Computed properties of Re4FeSi3 (I4/mcm)

This crystal was derived from Mo4CrSi3 (I4/mcm; itself a constructed crystal) by replacing Mo by Re, then replacing Cr by Fe.

How was it computed?
r2SCAN: meta-GGA DFT (VASP), gave the structure
PBEsol: plane-wave DFT (VASP), relaxed for itself
MACE-MPA-0: machine-learned potential, relaxed for itself
revTPSS: meta-GGA DFT (VASP), at the r2SCAN geometry

Computing times, on virtual CPUs of a shared Intel Xeon server
Method | k-points | One run
r2SCAN (VASP) | 7×7×7 | not given
r2SCAN (GPAW) | 7×7×7 | 14 min on 8 CPUs
PBEsol (VASP) | 7×7×7 | not given
r2SCAN+SOC (VASP) | 7×7×7 | not given
revTPSS (VASP) | 7×7×7 | not given
TASK (VASP) | 7×7×7 | not given
MACE-MPA-0 | n/a | under 1 s on 1 CPU
PBEsol+DMFT (w2dynamics) | 8×8×8 | not given
One run is the wall time to compute the 16-atom cell from scratch, at fixed geometry with those k-points, plus any analysis of its bands, orbitals and charges, which differs between methods. DMFT's k-points and times are for primitive cells, which can have fewer atoms, and one run covers its bands and all the iterations of its loop.

r2SCAN tends to overstate a metal's moments. The density of states is a broadened average over interpolated bands, and can be 20% or more from the value at the Fermi level itself. Bulk Re4FeSi3 was computed with parallel spins. At its relaxed geometry under PBEsol, one antiparallel start ends about 70 meV per magnetic atom higher, and no other order was tried. That test may not hold for r2SCAN, which finds much larger moments.

Where are the atoms?
The crystal is tetragonal, I4/mcm (No. 140), with a = 9.401 Å, c = 4.757 Å. Its sites are Si 4a (0, 0, 1/4), 8h (0.336, 0.164, 0); Fe 4b (0, 1/2, 1/4); Re 16k (0.075, 0.225, 0).

What does the calculation predict?
Property | r2SCAN | PBEsol | MACE-MPA-0 | revTPSS
Formation energy (eV/atom) | −0.150 | −0.203 | −0.190 | n/a
Spin moment per atom (μB) | 0.26 | 0.11 | n/a | 0.21
Volume per atom (Å³) | 13.14 | 12.93 | 13.03 | n/a
Bulk modulus (GPa) | n/a | n/a | 331 | n/a
Density of states within 0.4 eV of E_F (states/eV per atom) | 0.67 | 0.74 | n/a | 0.73

It has no band gap in r2SCAN, and the states at the Fermi level are mainly Re d. Dynamical mean-field theory (PBEsol+DMFT in w2dynamics; U = 6.6 eV and J = 0.82 eV on Fe d) describes the paramagnet at 600 K. Such results depend on U and J. The paramagnet is a metal whose quasiparticles are damped, so its mass enhancement is rough. It has a mass enhancement of 1.7 and unscreened d moments of up to 0.9 μB.

What is known of its stability?
At 0 K, MACE-MPA-0 finds no imaginary vibration at the zone centre.